Relaxed surfaces of ZnGaPS (R3m)

Miller indices refer to the conventional cell with roughly a = 3.9 Å, c = 19.0 Å. A slab's termination, or an adsorbate's site, needn't be the most stable one. Unless it was free, the lattice is the bulk crystal's, which may come from another functional.

A (11-20) slab (7 Ga, 7 P, 7 S and 7 Zn atoms), relaxed in r2SCAN+D3(BJ):
28
Lattice="6.609 0 0 2.203 6.2484 0 0 0 25.387" pbc="T T F"
P 6.711 2.409 6.708
S 4.39 5.385 6.899
Zn 0.205 0.216 7.385
Ga 4.696 3.2 7.385
Ga 7.628 3.044 8.769
Zn 5.453 6.193 8.823
P 3.228 2.272 8.882
S 7.656 5.387 8.904
P 6.574 2.314 10.756
Ga 4.354 3.027 10.802
S 4.353 5.368 10.779
Zn 8.764 6.229 10.813
P 3.239 2.278 12.694
Ga 7.649 3.046 12.694
S 7.654 5.384 12.694
Zn 5.442 6.197 12.694
P 6.574 2.314 14.631
Ga 4.354 3.027 14.585
S 4.353 5.368 14.608
Zn 8.764 6.229 14.574
P 3.228 2.272 16.505
S 7.656 5.387 16.483
Ga 7.628 3.044 16.618
Zn 5.453 6.193 16.564
Zn 0.205 0.216 18.002
Ga 4.696 3.2 18.002
S 4.39 5.385 18.488
P 6.711 2.409 18.679

A (11-20) slab (10 Ga, 10 P, 10 S and 10 Zn atoms), relaxed in r2SCAN+D3(BJ) with the first 16 atoms held:
40
Lattice="6.609 0 0 2.203 6.2484 0 0 0 31.1106" pbc="T T F"
Zn 3.304 0.002 12.694
P 3.304 2.331 12.694
Ga 1.101 3.076 12.694
S 7.71 5.413 12.694
Zn 6.609 0.002 14.601
P 6.609 2.331 14.601
Ga 4.406 3.076 14.601
S 4.406 5.413 14.601
Zn 3.304 0.002 16.509
P 3.304 2.331 16.509
Ga 1.101 3.076 16.509
S 7.71 5.413 16.509
Zn 6.609 0.002 18.417
P 6.609 2.331 18.417
Ga 4.406 3.076 18.417
S 4.406 5.413 18.417
P 6.768 2.446 6.706
S 4.449 5.427 6.896
Zn 0.263 0.254 7.387
Ga 4.751 3.241 7.38
Ga 7.687 3.082 8.766
Zn 5.512 6.235 8.82
P 3.288 2.314 8.883
S 7.713 5.424 8.906
Zn 0.009 0.018 10.817
P 6.635 2.35 10.754
Ga 4.418 3.073 10.799
S 4.415 5.413 10.781
Zn 3.314 0.018 20.294
Ga 1.113 3.073 20.312
S 7.719 5.413 20.33
P 3.33 2.35 20.357
P 6.592 2.314 22.228
S 4.409 5.424 22.204
Ga 4.382 3.082 22.344
Zn 2.207 6.235 22.29
Zn 3.567 0.254 23.724
Ga 1.447 3.241 23.731
S 7.753 5.427 24.215
P 3.464 2.446 24.404
